Relaxed crystal structures

LiTmF4 (I41/a), relaxed in r2SCAN:
{"group": "I4_1/a", "origin": 1, "cell": {"a": 5.103, "c": 10.493}, "sites": [["Li", "4a", 0, 0, 0], ["Tm", "4b", 0, 0, 0.5], ["F", "16f", 0.2831, 0.1669, 0.0811]]}

LiTmF4 (P4/nbm), relaxed in r2SCAN:
{"group": "P4/nbm", "origin": 2, "cell": {"a": 5.192, "c": 4.997}, "sites": [["Li", "2c", 0.75, 0.25, 0], ["Tm", "2b", 0.25, 0.25, 0.5], ["F", "8m", 0.0634, 0.9366, 0.2641]]}

NaTmF4 (P4/nbm), relaxed in r2SCAN:
{"group": "P4/nbm", "origin": 2, "cell": {"a": 5.26, "c": 5.459}, "sites": [["Na", "2c", 0.75, 0.25, 0], ["Tm", "2b", 0.25, 0.25, 0.5], ["F", "8m", 0.0257, 0.9743, 0.2746]]}

NaTmF4 (P21/m), relaxed in r2SCAN:
{"group": "P2_1/m", "cell": {"a": 5.809, "b": 3.478, "c": 7.028, "beta": 95.94}, "sites": [["Na", "2e", 0.7582, 0.25, 0.4148], ["Tm", "2e", 0.2638, 0.25, 0.126], ["F", "2e", 0.1439, 0.25, 0.3994], ["F", "2e", 0.5536, 0.25, 0.7093], ["F", "2e", 0.9929, 0.25, 0.8721], ["F", "2e", 0.6463, 0.25, 0.0758]]}

LiTmF4 (P21/m), relaxed in r2SCAN:
{"group": "P2_1/m", "cell": {"a": 5.943, "b": 3.497, "c": 6.235, "beta": 97.92}, "sites": [["Li", "2e", 0.8095, 0.25, 0.4386], ["Tm", "2e", 0.2683, 0.25, 0.1346], ["F", "2e", 0.1416, 0.25, 0.4411], ["F", "2e", 0.58, 0.25, 0.6837], ["F", "2e", 0.9885, 0.25, 0.8613], ["F", "2e", 0.6483, 0.25, 0.1024]]}

TmLuF6 (P-6), relaxed in r2SCAN:
{"group": "P-6", "cell": {"a": 5.772, "c": 3.496}, "sites": [["Tm", "1c", "1/3", "2/3", 0], ["Lu", "1f", "2/3", "1/3", 0.5], ["F", "3j", 0.4027, 0.319, 0], ["F", "3k", 0.596, 0.6823, 0.5]]}

TmScF6 (P-6), relaxed in r2SCAN:
{"group": "P-6", "cell": {"a": 5.635, "c": 3.409}, "sites": [["Tm", "1c", "1/3", "2/3", 0], ["Sc", "1f", "2/3", "1/3", 0.5], ["F", "3j", 0.4029, 0.3096, 0], ["F", "3k", 0.6007, 0.6745, 0.5]]}

TmInF6 (P-6), relaxed in r2SCAN:
{"group": "P-6", "cell": {"a": 5.712, "c": 3.447}, "sites": [["Tm", "1c", "1/3", "2/3", 0], ["In", "1f", "2/3", "1/3", 0.5], ["F", "3j", 0.4006, 0.3127, 0], ["F", "3k", 0.598, 0.6788, 0.5]]}

NaTmF4 (Cmcm), relaxed in r2SCAN:
{"group": "Cmcm", "cell": {"a": 3.397, "b": 12.739, "c": 6.694}, "sites": [["Na", "4a", 0, 0, 0], ["Tm", "4c", 0, 0.2687, 0.25], ["F", "4c", 0, 0.4404, 0.25], ["F", "4c", 0, 0.6552, 0.25], ["F", "8f", 0, 0.8215, 0.046]]}

TmAgF4 (Cmcm), relaxed in r2SCAN:
{"group": "Cmcm", "cell": {"a": 3.417, "b": 13.159, "c": 6.728}, "sites": [["Ag", "4a", 0, 0, 0], ["Tm", "4c", 0, 0.2631, 0.25], ["F", "4c", 0, 0.43, 0.25], ["F", "4c", 0, 0.6538, 0.25], ["F", "8f", 0, 0.8163, 0.0496]]}

NaTmF4 (Pmn21), relaxed in r2SCAN:
{"group": "Pmn2_1", "cell": {"a": 3.484, "b": 6.154, "c": 6.718}, "sites": [["Na", "2a", 0, 0.0058, 0], ["Tm", "2a", 0, 0.4719, 0.3064], ["F", "2a", 0, 0.121, 0.3182], ["F", "2a", 0, 0.2964, 0.7975], ["F", "2a", 0, 0.634, 1.0063], ["F", "2a", 0, 0.6514, 0.6015]]}

TmAgF4 (Pmn21), relaxed in r2SCAN:
{"group": "Pmn2_1", "cell": {"a": 3.451, "b": 6.595, "c": 6.808}, "sites": [["Ag", "2a", 0, 0.0014, 0], ["Tm", "2a", 0, 0.4816, 0.2845], ["F", "2a", 0, 0.1505, 0.2999], ["F", "2a", 0, 0.2989, 0.7769], ["F", "2a", 0, 0.6209, 0.9813], ["F", "2a", 0, 0.6341, 0.5863]]}

TmAgF4 (P4/nbm), relaxed in r2SCAN:
{"group": "P4/nbm", "origin": 2, "cell": {"a": 5.235, "c": 6.053}, "sites": [["Ag", "2c", 0.75, 0.25, 0], ["Tm", "2b", 0.25, 0.25, 0.5], ["F", "8m", 0.0518, 0.9482, 0.3035]]}

TmAgF4 (P21/m), relaxed in r2SCAN:
{"group": "P2_1/m", "cell": {"a": 5.812, "b": 3.483, "c": 7.47, "beta": 94.76}, "sites": [["Ag", "2e", 0.7352, 0.25, 0.4099], ["Tm", "2e", 0.2603, 0.25, 0.1181], ["F", "2e", 0.1421, 0.25, 0.382], ["F", "2e", 0.5638, 0.25, 0.7303], ["F", "2e", 0.9952, 0.25, 0.8791], ["F", "2e", 0.6436, 0.25, 0.0692]]}
